Relaxed crystal structures

Mg5Zn3Ta4O18 (P3), relaxed in r2SCAN:
{"group": "P3", "cell": {"a": 5.161, "c": 14.084}, "sites": [["Ta", "1a", 0, 0, 0.358], ["Ta", "1a", 0, 0, 0.141], ["Ta", "1a", 0, 0, 0.639], ["Ta", "1a", 0, 0, 0.8558], ["Zn", "1b", "1/3", "2/3", 0.0179], ["Mg", "1c", "2/3", "1/3", 0.4868], ["Mg", "1c", "2/3", "1/3", 0.982], ["Mg", "1b", "1/3", "2/3", 0.511], ["Zn", "1b", "1/3", "2/3", 0.2984], ["Mg", "1c", "2/3", "1/3", 0.1891], ["Zn", "1c", "2/3", "1/3", 0.7], ["Mg", "1b", "1/3", "2/3", 0.8101], ["O", "3d", 0.2889, 0.0035, 0.2473], ["O", "3d", 0.7101, -0.0049, 0.7491], ["O", "3d", 0.3477, 0.3175, 0.0832], ["O", "3d", 0.3192, 0.3417, 0.4147], ["O", "3d", 0.6548, 0.6798, 0.9132], ["O", "3d", 0.6814, 0.659, 0.5815]]}

Mg30Zn8ZrO40 (P3), relaxed in r2SCAN:
{"group": "P3", "cell": {"a": 10.864, "c": 7.406}, "sites": [["Zr", "1a", 0, 0, 0.0234], ["Mg", "3d", 0.2375, 0.9195, 0.9958], ["Mg", "3d", 0.7618, 0.0803, 1.0007], ["Mg", "3d", 0.4617, 0.8453, -0.0039], ["Mg", "3d", 0.5378, 0.1546, 0.0019], ["Mg", "3d", 0.1909, 0.0574, 0.3487], ["Mg", "3d", 0.2583, 0.3623, 0.327], ["Mg", "3d", 0.0255, 0.4357, 0.3308], ["Zn", "3d", 0.4892, 0.284, 0.3346], ["Zn", "1b", "1/3", "2/3", 0.327], ["Mg", "3d", 0.8143, 0.9455, 0.6748], ["Mg", "3d", 0.7424, 0.6387, 0.6706], ["Mg", "3d", 0.9753, 0.5635, 0.6651], ["Zn", "3d", 0.5109, 0.7178, 0.6611], ["Zn", "1c", "2/3", "1/3", 0.6683], ["O", "1a", 0, 0, 0.2835], ["O", "1a", 0, 0, 0.5878], ["O", "3d", 0.7885, 0.9404, 0.1348], ["O", "3d", 0.7432, 0.6404, 0.1702], ["O", "3d", 0.9746, 0.5587, 0.1643], ["O", "3d", 0.5103, 0.7147, 0.1616], ["O", "1c", "2/3", "1/3", 0.1621], ["O", "3d", 0.2311, 0.9248, 0.4978], ["O", "3d", 0.768, 0.0748, 0.5041], ["O", "3d", 0.4627, 0.8496, 0.4936], ["O", "3d", 0.5362, 0.1512, 0.5031], ["O", "3d", 0.1886, 0.0534, 0.8514], ["O", "3d", 0.2612, 0.3648, 0.8247], ["O", "3d", 0.0225, 0.4358, 0.8335], ["O", "3d", 0.4871, 0.2827, 0.8358], ["O", "1b", "1/3", "2/3", 0.834]]}

Mg5Zn3WSi3O17 (P1), relaxed in r2SCAN:
{"group": "P1", "cell": {"a": 4.852, "b": 10.72, "c": 6.166, "alpha": 95.59, "beta": 89.16, "gamma": 88.46}, "sites": [["W", "1a", 0.429, 0.1125, 0.307], ["Si", "1a", 0.0782, 0.6036, 0.2302], ["Si", "1a", 0.9501, 0.4289, 0.6953], ["Si", "1a", 0.5649, 0.8942, 0.7882], ["Zn", "1a", -0.0142, 0.9725, 0.0522], ["Mg", "1a", -0.0067, 0.9673, 0.5545], ["Mg", "1a", 0.5091, 0.5229, -0.0395], ["Zn", "1a", 0.5064, 0.4974, 0.4588], ["Mg", "1a", 0.9649, 0.3143, 0.1693], ["Mg", "1a", 0.5084, 0.7765, 0.2722], ["Mg", "1a", 0.523, 0.2113, 0.8493], ["Zn", "1a", 0.0246, 0.7143, 0.7521], ["O", "1a", 0.588, 0.2368, 0.1741], ["O", "1a", 0.761, 0.0379, 0.3367], ["O", "1a", 0.2687, 0.946, 0.2953], ["O", "1a", 0.1624, 0.142, 1.0829], ["O", "1a", 0.3038, 0.1715, 0.5707], ["O", "1a", 0.7433, 0.6008, 0.2264], ["O", "1a", 0.2819, 0.439, 0.7137], ["O", "1a", 0.2287, 0.8957, 0.7812], ["O", "1a", 0.2351, 0.4628, 0.1935], ["O", "1a", 0.6958, 0.0361, 0.8079], ["O", "1a", 0.7866, 0.5676, 0.7377], ["O", "1a", 0.2247, 0.6747, 0.0349], ["O", "1a", 0.2192, 0.6699, 0.4521], ["O", "1a", 0.8073, 0.3522, 0.883], ["O", "1a", 0.8375, 0.3755, 0.4621], ["O", "1a", 0.7022, 0.8323, 0.9953], ["O", "1a", 0.7133, 0.8261, 0.5659]]}

Li3Mg24Zn8Al3HfO40 (P3), relaxed in r2SCAN:
{"group": "P3", "cell": {"a": 10.769, "c": 7.409}, "sites": [["Hf", "1a", 0, 0, 0.0162], ["Mg", "3d", 0.2359, 0.9201, 0.9918], ["Mg", "3d", 0.7628, 0.0798, 0.995], ["Mg", "3d", 0.4608, 0.8458, -0.0039], ["Mg", "3d", 0.5387, 0.155, -0.008], ["Al", "3d", 0.1924, 0.058, 0.3531], ["Mg", "3d", 0.2591, 0.3625, 0.3224], ["Mg", "3d", 0.0245, 0.4341, 0.3329], ["Zn", "3d", 0.4908, 0.2837, 0.3361], ["Zn", "1b", "1/3", "2/3", 0.3271], ["Mg", "3d", 0.8151, 0.9449, 0.675], ["Li", "3d", 0.7394, 0.6342, 0.6754], ["Mg", "3d", 0.9713, 0.5598, 0.6652], ["Zn", "3d", 0.511, 0.7145, 0.6656], ["Zn", "1c", "2/3", "1/3", 0.666], ["O", "1a", 0, 0, 0.2955], ["O", "1a", 0, 0, 0.5878], ["O", "3d", 0.7943, 0.9432, 0.1372], ["O", "3d", 0.7562, 0.6584, 0.1816], ["O", "3d", 0.9746, 0.5569, 0.161], ["O", "3d", 0.5118, 0.7166, 0.1612], ["O", "1c", "2/3", "1/3", 0.1565], ["O", "3d", 0.2206, 0.9283, 0.478], ["O", "3d", 0.7782, 0.0704, 0.4843], ["O", "3d", 0.4628, 0.8497, 0.4952], ["O", "3d", 0.5414, 0.1511, 0.4956], ["O", "3d", 0.1814, 0.0513, 0.8555], ["O", "3d", 0.2597, 0.3627, 0.8211], ["O", "3d", 0.0265, 0.438, 0.8351], ["O", "3d", 0.4874, 0.2848, 0.8364], ["O", "1b", "1/3", "2/3", 0.8355]]}

Li2Mg27Zn8Hf2O40 (P1), relaxed in r2SCAN:
{"group": "P1", "cell": {"a": 10.806, "b": 10.928, "c": 7.41, "alpha": 90.49, "beta": 88.52, "gamma": 120.11}, "sites": [["Hf", "1a", -0.009, -0.0026, 0.0151], ["Hf", "1a", 0.1672, 0.0496, 0.3491], ["Li", "1a", 0.2338, 0.921, 1.0039], ["Li", "1a", 0.3128, 0.2327, 1.0074], ["Mg", "1a", 0.0836, 0.319, 0.9974], ["Mg", "1a", 0.6776, 0.7609, 0.9855], ["Mg", "1a", 0.7567, 0.0805, -0.0108], ["Mg", "1a", 0.924, 0.683, 0.0037], ["Mg", "1a", 0.4572, 0.8469, 0.9959], ["Mg", "1a", 0.1565, 0.6199, 0.999], ["Mg", "1a", 0.3832, 0.5355, 0.9987], ["Mg", "1a", 0.5271, 0.1511, 0.0031], ["Mg", "1a", 0.844, 0.3833, -0.001], ["Mg", "1a", 0.6109, 0.4572, 0.0017], ["Mg", "1a", 0.9442, 0.1499, 0.3348], ["Mg", "1a", 0.8624, 0.7911, 0.3392], ["Mg", "1a", 0.2618, 0.3698, 0.3278], ["Mg", "1a", 0.6407, 0.897, 0.3187], ["Mg", "1a", 0.1057, 0.7373, 0.3302], ["Mg", "1a", 0.0266, 0.4394, 0.3315], ["Mg", "1a", 0.5636, 0.5898, 0.3302], ["Mg", "1a", 0.4086, 0.9721, 0.331], ["Mg", "1a", 0.8217, 0.9474, 0.6556], ["Mg", "1a", 0.0582, 0.8654, 0.6904], ["Mg", "1a", 0.1364, 0.1906, 0.6893], ["Mg", "1a", 0.7426, 0.6345, 0.6698], ["Mg", "1a", 0.3597, 0.1024, 0.6895], ["Mg", "1a", 0.8976, 0.2601, 0.667], ["Mg", "1a", 0.9742, 0.5618, 0.668], ["Mg", "1a", 0.4364, 0.4112, 0.6734], ["Mg", "1a", 0.5879, 0.0242, 0.661], ["Zn", "1a", 0.4872, 0.2856, 0.331], ["Zn", "1a", 0.7103, 0.2037, 0.3314], ["Zn", "1a", 0.7914, 0.5043, 0.3349], ["Zn", "1a", 0.3348, 0.6698, 0.3288], ["Zn", "1a", 0.5115, 0.7198, 0.658], ["Zn", "1a", 0.2846, 0.7947, 0.6756], ["Zn", "1a", 0.2071, 0.491, 0.6648], ["Zn", "1a", 0.6632, 0.3296, 0.6694], ["O", "1a", 0.9639, -0.0111, 0.2866], ["O", "1a", 0.0278, 0.007, 0.5759], ["O", "1a", 0.781, 0.9401, 0.1076], ["O", "1a", 0.0597, 0.8583, 0.1606], ["O", "1a", 0.1451, 0.199, 0.1581], ["O", "1a", 0.7437, 0.6391, 0.1644], ["O", "1a", 0.3559, 0.102, 0.1895], ["O", "1a", 0.897, 0.2598, 0.1634], ["O", "1a", 0.9743, 0.5606, 0.167], ["O", "1a", 0.4416, 0.4195, 0.1721], ["O", "1a", 0.5823, 0.0263, 0.1613], ["O", "1a", 0.5103, 0.7146, 0.1614], ["O", "1a", 0.2835, 0.7914, 0.1696], ["O", "1a", 0.2023, 0.4863, 0.1632], ["O", "1a", 0.6646, 0.3316, 0.1606], ["O", "1a", 0.2277, 0.9249, 0.499], ["O", "1a", 0.075, 0.3073, 0.4969], ["O", "1a", 0.6983, 0.7693, 0.4943], ["O", "1a", 0.772, 0.0756, 0.4987], ["O", "1a", 0.9258, 0.6915, 0.5069], ["O", "1a", 0.3021, 0.2303, 0.5062], ["O", "1a", 0.4629, 0.8507, 0.4925], ["O", "1a", 0.1507, 0.6132, 0.4973], ["O", "1a", 0.3876, 0.5386, 0.4982], ["O", "1a", 0.5352, 0.1502, 0.5037], ["O", "1a", 0.8481, 0.3841, 0.5019], ["O", "1a", 0.6148, 0.4634, 0.502], ["O", "1a", 0.1781, 0.0498, 0.8577], ["O", "1a", 0.9523, 0.1332, 0.8459], ["O", "1a", 0.8726, 0.8169, 0.8467], ["O", "1a", 0.2576, 0.3683, 0.8279], ["O", "1a", 0.6357, 0.8957, 0.8123], ["O", "1a", 0.098, 0.7325, 0.8296], ["O", "1a", 0.0218, 0.4341, 0.834], ["O", "1a", 0.5651, 0.5859, 0.8329], ["O", "1a", 0.4137, 0.977, 0.8318], ["O", "1a", 0.4874, 0.282, 0.8346], ["O", "1a", 0.7184, 0.2045, 0.8319], ["O", "1a", 0.7956, 0.5132, 0.8372], ["O", "1a", 0.3343, 0.6678, 0.8373]]}

Li4Mg24Zn8Hf3O40 (P1), relaxed in r2SCAN:
{"group": "P1", "cell": {"a": 9.06, "b": 9.051, "c": 9.523, "alpha": 84.3, "beta": 78.11, "gamma": 93.52}, "sites": [["Hf", "1a", 0.2802, 0.1735, 0.0152], ["Hf", "1a", 0.096, 0.9677, 0.2819], ["Hf", "1a", 0.965, 0.2529, 0.1772], ["Li", "1a", 0.4247, 0.8773, 0.1274], ["Li", "1a", 0.1615, 0.4779, 0.9008], ["Li", "1a", 0.7706, 0.0503, 0.4501], ["Li", "1a", 0.0788, 0.2393, 0.4705], ["Zn", "1a", 0.9767, 0.9778, 0.9643], ["Zn", "1a", 0.4626, 0.3952, 0.7643], ["Zn", "1a", 0.5183, 0.8722, 0.4131], ["Zn", "1a", 0.3334, 0.6641, 0.6659], ["Zn", "1a", 0.4354, 0.6436, 0.951], ["Zn", "1a", 0.8961, 0.0315, 0.6951], ["Zn", "1a", 0.9488, 0.5104, 0.3658], ["Zn", "1a", 0.7709, 0.305, 0.6116], ["Mg", "1a", 0.8063, 0.7936, 0.2652], ["Mg", "1a", 0.2391, 0.6898, 0.3873], ["Mg", "1a", 0.6399, 0.5875, 0.5127], ["Mg", "1a", 0.0528, 0.4889, 0.6384], ["Mg", "1a", 0.8769, 0.2922, 0.8852], ["Mg", "1a", 0.6758, 0.0657, 0.1656], ["Mg", "1a", 0.9167, 0.7673, 0.5459], ["Mg", "1a", 0.7417, 0.5627, 0.7952], ["Mg", "1a", 0.5658, 0.363, 0.051], ["Mg", "1a", 0.3837, 0.156, 0.3162], ["Mg", "1a", 0.209, 0.9503, 0.5684], ["Mg", "1a", 0.6177, 0.8457, 0.689], ["Mg", "1a", 0.0282, 0.7368, 0.8152], ["Mg", "1a", 0.8492, 0.5463, 0.073], ["Mg", "1a", 0.2584, 0.4391, 0.2116], ["Mg", "1a", 0.6598, 0.3352, 0.3389], ["Mg", "1a", 0.4885, 0.1285, 0.5871], ["Mg", "1a", 0.3188, 0.909, 0.8477], ["Mg", "1a", 0.7104, 0.818, 0.9725], ["Mg", "1a", 0.1409, 0.7098, 0.0961], ["Mg", "1a", 0.5372, 0.6164, 0.2295], ["Mg", "1a", 0.3566, 0.409, 0.486], ["Mg", "1a", 0.1765, 0.2145, 0.7318], ["Mg", "1a", 0.5974, 0.1006, 0.8707], ["O", "1a", 0.065, 0.0757, 0.0928], ["O", "1a", 0.1856, 0.2115, 0.2465], ["O", "1a", 0.253, 0.9272, 0.0696], ["O", "1a", 0.0909, 0.281, 0.9382], ["O", "1a", 0.8595, 0.0244, 0.2667], ["O", "1a", 0.6176, 0.842, 0.1915], ["O", "1a", 0.0253, 0.7491, 0.3139], ["O", "1a", 0.4383, 0.6407, 0.4455], ["O", "1a", 0.8463, 0.5402, 0.5771], ["O", "1a", 0.2633, 0.4383, 0.6924], ["O", "1a", 0.6658, 0.333, 0.836], ["O", "1a", 0.4851, 0.1403, 0.0877], ["O", "1a", 0.2946, 0.9261, 0.3538], ["O", "1a", 0.7151, 0.8063, 0.4832], ["O", "1a", 0.1257, 0.7181, 0.6002], ["O", "1a", 0.5429, 0.6148, 0.7317], ["O", "1a", 0.9392, 0.5203, 0.8536], ["O", "1a", 0.3637, 0.3996, 0.9939], ["O", "1a", 0.7725, 0.3074, 0.1132], ["O", "1a", 0.5762, 0.1069, 0.3722], ["O", "1a", 0.0101, -0.0108, 0.4971], ["O", "1a", 0.4117, 0.8981, 0.6293], ["O", "1a", 0.8239, 0.7987, 0.7571], ["O", "1a", 0.231, 0.6941, 0.8833], ["O", "1a", 0.6436, 0.5881, 0.014], ["O", "1a", 0.0465, 0.4827, 0.1493], ["O", "1a", 0.4632, 0.3847, 0.2705], ["O", "1a", 0.8685, 0.2887, 0.3871], ["O", "1a", 0.2868, 0.1797, 0.5296], ["O", "1a", 0.6867, 0.0787, 0.6567], ["O", "1a", 0.1122, 0.9744, 0.7782], ["O", "1a", 0.5252, 0.871, 0.8983], ["O", "1a", 0.925, 0.7655, 0.04], ["O", "1a", 0.3328, 0.6539, 0.171], ["O", "1a", 0.7405, 0.5643, 0.2927], ["O", "1a", 0.1566, 0.469, 0.4234], ["O", "1a", 0.5646, 0.3595, 0.5498], ["O", "1a", 0.9725, 0.2567, 0.6795], ["O", "1a", 0.3814, 0.1459, 0.81], ["O", "1a", 0.7862, 0.0569, 0.9458]]}

Li4Mg24Zn8Hf3O40 (P1), relaxed in r2SCAN:
{"group": "P1", "cell": {"a": 9.003, "b": 8.994, "c": 10.835, "alpha": 73.85, "beta": 114.61, "gamma": 93.2}, "sites": [["Hf", "1a", 0.1984, 0.7086, 0.1044], ["Hf", "1a", 0.0049, 0.2432, 0.758], ["Hf", "1a", 0.8078, 0.0536, 0.149], ["Li", "1a", 0.1025, 0.7207, 0.6682], ["Li", "1a", 0.5106, 0.6181, 0.3878], ["Li", "1a", 0.3058, 0.4382, 0.7727], ["Li", "1a", 0.9031, 0.2836, 0.3306], ["Zn", "1a", 0.3961, 0.8965, 0.7004], ["Zn", "1a", 0.8015, 0.7889, 0.4132], ["Zn", "1a", 0.3989, 0.647, 0.9402], ["Zn", "1a", 0.7951, 0.5608, 0.645], ["Zn", "1a", 0.199, 0.4403, 0.3575], ["Zn", "1a", 0.585, 0.3589, 0.0431], ["Zn", "1a", 0.199, 0.2028, 0.5897], ["Zn", "1a", 0.6017, 0.1025, 0.3066], ["Mg", "1a", 0.1065, 0.9709, 0.4354], ["Mg", "1a", 0.2017, 0.9439, 0.8441], ["Mg", "1a", 0.3035, 0.9297, 0.2792], ["Mg", "1a", 0.5063, 0.8693, 0.1319], ["Mg", "1a", 0.597, 0.8475, 0.5479], ["Mg", "1a", 0.6998, 0.8237, 0.9703], ["Mg", "1a", 0.8962, 0.7779, 0.8209], ["Mg", "1a", -0.0018, 0.7457, 0.2554], ["Mg", "1a", 0.3004, 0.6733, 0.5301], ["Mg", "1a", 0.598, 0.5982, 0.7994], ["Mg", "1a", 0.7002, 0.5681, 0.2279], ["Mg", "1a", 0.8963, 0.5178, 0.0799], ["Mg", "1a", 0.0029, 0.5032, 0.4999], ["Mg", "1a", 0.1005, 0.4833, 0.9173], ["Mg", "1a", 0.4032, 0.3988, 0.2048], ["Mg", "1a", 0.4946, 0.3802, 0.6221], ["Mg", "1a", 0.6944, 0.3275, 0.4704], ["Mg", "1a", 0.7961, 0.3059, 0.8962], ["Mg", "1a", 0.1059, 0.2259, 0.176], ["Mg", "1a", 0.303, 0.1732, 0.0319], ["Mg", "1a", 0.4018, 0.1494, 0.4534], ["Mg", "1a", 0.4901, 0.1318, 0.8674], ["Mg", "1a", 0.6976, 0.0684, 0.7289], ["Mg", "1a", 0.8978, 0.0216, 0.5689], ["O", "1a", 0.0489, 0.9875, 0.2247], ["O", "1a", 0.1479, 0.9707, 0.6352], ["O", "1a", 0.2664, 0.9308, 0.0703], ["O", "1a", 0.3519, 0.9124, 0.4863], ["O", "1a", 0.4505, 0.8882, 0.9156], ["O", "1a", 0.5522, 0.8691, 0.3368], ["O", "1a", 0.6558, 0.8375, 0.7663], ["O", "1a", 0.7499, 0.8162, 0.1801], ["O", "1a", 0.8436, 0.7921, 0.6133], ["O", "1a", 0.9513, 0.747, 0.0426], ["O", "1a", 0.0508, 0.7369, 0.4602], ["O", "1a", 0.1445, 0.7161, 0.8941], ["O", "1a", 0.2428, 0.6979, 0.3086], ["O", "1a", 0.3556, 0.6654, 0.7377], ["O", "1a", 0.4457, 0.6376, 0.1607], ["O", "1a", 0.5487, 0.6114, 0.5919], ["O", "1a", 0.6543, 0.5878, 0.0151], ["O", "1a", 0.7542, 0.5575, 0.4368], ["O", "1a", 0.8509, 0.5378, 0.8653], ["O", "1a", 0.9482, 0.5157, 0.2866], ["O", "1a", 0.0429, 0.4796, 0.7118], ["O", "1a", 0.1521, 0.4665, 0.1363], ["O", "1a", 0.2481, 0.4382, 0.5607], ["O", "1a", 0.3454, 0.412, 0.9932], ["O", "1a", 0.4507, 0.3814, 0.415], ["O", "1a", 0.5542, 0.3616, 0.8385], ["O", "1a", 0.6441, 0.3384, 0.2612], ["O", "1a", 0.7522, 0.3021, 0.6928], ["O", "1a", 0.8576, 0.2832, 0.1079], ["O", "1a", 0.9474, 0.2639, 0.5443], ["O", "1a", 0.0522, 0.2529, 0.9588], ["O", "1a", 0.1549, 0.2076, 0.3853], ["O", "1a", 0.2474, 0.1764, 0.824], ["O", "1a", 0.3443, 0.1627, 0.2353], ["O", "1a", 0.4524, 0.1396, 0.6641], ["O", "1a", 0.5528, 0.11, 0.0869], ["O", "1a", 0.6501, 0.0881, 0.5159], ["O", "1a", 0.7354, 0.0654, 0.9384], ["O", "1a", 0.8515, 0.0352, 0.36], ["O", "1a", 0.9478, 0.0144, 0.775]]}
